Relaxed surfaces of Y7Sn3C2 (I4/mmm)

Miller indices refer to the conventional cell with roughly a = 4.9 Å, c = 25.6 Å. A slab's termination, or an adsorbate's site, needn't be the most stable one. Unless it was free, the lattice is the bulk crystal's, which may come from another functional.

A (100) slab (6 C, 9 Sn and 21 Y atoms), relaxed in r2SCAN with the first 12 atoms held:
36
Lattice="4.844 0 0 0 25.5525 0 0 0 20.144" pbc="T T F"
Sn 2.422 0 10.072
Y 0 2.448 10.072
Sn 2.422 4.63 10.072
Y 2.422 7.794 10.072
Y 0 10.328 10.072
C 2.422 10.296 10.072
Y 2.422 12.776 10.072
Y 0 15.225 10.072
C 2.422 15.256 10.072
Y 2.422 17.758 10.072
Sn 2.422 20.923 10.072
Y 0 23.104 10.072
Y 2.422 2.379 7.52
Y 2.422 23.174 7.52
Y 0 0 7.563
C 0 2.581 7.687
Y 2.422 10.338 7.651
Y 2.422 15.214 7.651
C 0 22.971 7.687
Sn 0 8.15 7.812
Sn 0 12.776 7.836
Sn 0 17.402 7.812
Y 0 5.035 8.044
Y 0 20.517 8.044
Y 0 5.035 12.1
Y 0 20.517 12.1
Sn 0 8.15 12.332
Sn 0 12.776 12.308
Sn 0 17.402 12.332
C 0 2.581 12.457
Y 2.422 10.338 12.493
Y 2.422 15.214 12.493
C 0 22.971 12.457
Y 0 0 12.581
Y 2.422 2.379 12.624
Y 2.422 23.174 12.624

A (100) slab with H added as an adsorbate (12 C, 1 H, 18 Sn and 42 Y atoms), relaxed in r2SCAN with the first 48 atoms held:
73
Lattice="9.688 0 0 0 25.5525 0 0 0 20.144" pbc="T T F"
Y 0 0 6.313
Y 4.844 0 6.313
Y 2.422 2.379 6.27
Y 7.266 2.379 6.27
Y 2.422 23.174 6.27
Y 7.266 23.174 6.27
C 0 2.581 6.437
C 4.844 2.581 6.437
Y 2.422 10.338 6.401
Y 7.266 10.338 6.401
Y 2.422 15.214 6.401
Y 7.266 15.214 6.401
C 0 22.971 6.437
C 4.844 22.971 6.437
Sn 0 8.15 6.562
Sn 4.844 8.15 6.562
Sn 0 12.776 6.586
Sn 4.844 12.776 6.586
Sn 0 17.402 6.562
Sn 4.844 17.402 6.562
Y 0 5.035 6.794
Y 4.844 5.035 6.794
Y 0 20.517 6.794
Y 4.844 20.517 6.794
Sn 2.422 0 8.822
Sn 7.266 0 8.822
Y 0 2.448 8.822
Y 4.844 2.448 8.822
Sn 2.422 4.63 8.822
Sn 7.266 4.63 8.822
Y 2.422 7.794 8.822
Y 7.266 7.794 8.822
Y 0 10.328 8.822
C 2.422 10.296 8.822
Y 4.844 10.328 8.822
C 7.266 10.296 8.822
Y 2.422 12.776 8.822
Y 7.266 12.776 8.822
Y 0 15.225 8.822
Y 4.844 15.225 8.822
C 2.422 15.256 8.822
C 7.266 15.256 8.822
Y 2.422 17.758 8.822
Y 7.266 17.758 8.822
Sn 2.422 20.923 8.822
Sn 7.266 20.923 8.822
Y 0 23.104 8.822
Y 4.844 23.104 8.822
Y 0.008 5.04 10.849
Y 4.836 5.04 10.849
Y 0.286 20.575 11.034
Y 4.558 20.575 11.034
Sn 0 8.156 11.084
Sn 4.844 8.156 11.084
Sn 0 12.783 11.058
Sn 4.844 12.783 11.058
Sn 0.001 17.43 11.056
Sn 4.843 17.43 11.056
C -0.001 2.61 11.205
C 4.845 2.61 11.205
Y 2.422 10.337 11.245
Y 7.266 10.337 11.245
Y 2.422 15.225 11.241
Y 7.266 15.229 11.24
C 0 23.036 11.205
C 4.844 23.036 11.205
Y 4.875 -0.002 11.333
Y 9.657 -0.002 11.333
Y 7.266 23.115 11.334
Y 2.422 2.366 11.387
Y 7.266 2.414 11.374
Y 2.422 23.216 11.449
H 2.422 21.054 12.008

A (100) slab with H added as an adsorbate (12 C, 1 H, 18 Sn and 42 Y atoms), relaxed in r2SCAN with the first 48 atoms held:
73
Lattice="9.688 0 0 0 25.5525 0 0 0 20.144" pbc="T T F"
Y 0 0 6.313
Y 4.844 0 6.313
Y 2.422 2.379 6.27
Y 7.266 2.379 6.27
Y 2.422 23.174 6.27
Y 7.266 23.174 6.27
C 0 2.581 6.437
C 4.844 2.581 6.437
Y 2.422 10.338 6.401
Y 7.266 10.338 6.401
Y 2.422 15.214 6.401
Y 7.266 15.214 6.401
C 0 22.971 6.437
C 4.844 22.971 6.437
Sn 0 8.15 6.562
Sn 4.844 8.15 6.562
Sn 0 12.776 6.586
Sn 4.844 12.776 6.586
Sn 0 17.402 6.562
Sn 4.844 17.402 6.562
Y 0 5.035 6.794
Y 4.844 5.035 6.794
Y 0 20.517 6.794
Y 4.844 20.517 6.794
Sn 2.422 0 8.822
Sn 7.266 0 8.822
Y 0 2.448 8.822
Y 4.844 2.448 8.822
Sn 2.422 4.63 8.822
Sn 7.266 4.63 8.822
Y 2.422 7.794 8.822
Y 7.266 7.794 8.822
Y 0 10.328 8.822
C 2.422 10.296 8.822
Y 4.844 10.328 8.822
C 7.266 10.296 8.822
Y 2.422 12.776 8.822
Y 7.266 12.776 8.822
Y 0 15.225 8.822
Y 4.844 15.225 8.822
C 2.422 15.256 8.822
C 7.266 15.256 8.822
Y 2.422 17.758 8.822
Y 7.266 17.758 8.822
Sn 2.422 20.923 8.822
Sn 7.266 20.923 8.822
Y 0 23.104 8.822
Y 4.844 23.104 8.822
Y 0.013 5.032 10.86
Y 4.831 5.032 10.86
Y 0.013 20.521 10.859
Y 4.831 20.521 10.859
Sn 0 8.146 11.079
Sn 4.844 8.146 11.079
Sn 0 12.776 11.058
Sn 4.844 12.776 11.058
Sn 0 17.407 11.08
Sn 4.844 17.407 11.08
C 0.006 2.561 11.214
C 4.838 2.561 11.214
Y 2.422 10.334 11.244
Y 7.266 10.334 11.244
Y 2.422 15.219 11.244
Y 7.266 15.219 11.243
C 0.006 22.994 11.212
C 4.838 22.994 11.212
Y 4.877 -0.001 11.3
Y 9.655 -0.001 11.3
Y 2.422 2.366 11.299
Y 2.422 23.188 11.3
Y 7.266 2.387 11.376
Y 7.266 23.164 11.376
H 2.422 -0.001 12.141

A (100) slab with H added as an adsorbate (12 C, 1 H, 18 Sn and 42 Y atoms), relaxed in r2SCAN with the first 48 atoms held:
73
Lattice="9.688 0 0 0 25.5525 0 0 0 20.144" pbc="T T F"
Y 0 0 6.313
Y 4.844 0 6.313
Y 2.422 2.379 6.27
Y 7.266 2.379 6.27
Y 2.422 23.174 6.27
Y 7.266 23.174 6.27
C 0 2.581 6.437
C 4.844 2.581 6.437
Y 2.422 10.338 6.401
Y 7.266 10.338 6.401
Y 2.422 15.214 6.401
Y 7.266 15.214 6.401
C 0 22.971 6.437
C 4.844 22.971 6.437
Sn 0 8.15 6.562
Sn 4.844 8.15 6.562
Sn 0 12.776 6.586
Sn 4.844 12.776 6.586
Sn 0 17.402 6.562
Sn 4.844 17.402 6.562
Y 0 5.035 6.794
Y 4.844 5.035 6.794
Y 0 20.517 6.794
Y 4.844 20.517 6.794
Sn 2.422 0 8.822
Sn 7.266 0 8.822
Y 0 2.448 8.822
Y 4.844 2.448 8.822
Sn 2.422 4.63 8.822
Sn 7.266 4.63 8.822
Y 2.422 7.794 8.822
Y 7.266 7.794 8.822
Y 0 10.328 8.822
C 2.422 10.296 8.822
Y 4.844 10.328 8.822
C 7.266 10.296 8.822
Y 2.422 12.776 8.822
Y 7.266 12.776 8.822
Y 0 15.225 8.822
Y 4.844 15.225 8.822
C 2.422 15.256 8.822
C 7.266 15.256 8.822
Y 2.422 17.758 8.822
Y 7.266 17.758 8.822
Sn 2.422 20.923 8.822
Sn 7.266 20.923 8.822
Y 0 23.104 8.822
Y 4.844 23.104 8.822
Y 0.001 5.058 10.84
Y 4.843 5.166 10.757
Y 0.001 20.505 10.844
Y 4.843 20.502 10.839
Sn 0 8.161 11.092
Sn 4.844 8.195 11.116
Sn 0 12.778 11.059
Sn 4.844 12.782 11.057
Sn 0 17.397 11.084
Sn 4.844 17.399 11.083
C 0 2.595 11.193
C 4.844 2.607 11.224
Y 2.417 10.344 11.248
Y 7.271 10.344 11.248
Y 2.422 15.215 11.245
Y 7.266 15.215 11.245
C 0 22.969 11.205
C 4.844 22.987 11.207
Y 4.846 25.456 11.297
Y 9.685 25.513 11.317
Y 2.36 2.375 11.352
Y 7.327 2.379 11.352
Y 2.415 23.148 11.384
Y 7.272 23.144 11.385
H 4.847 2.496 12.352
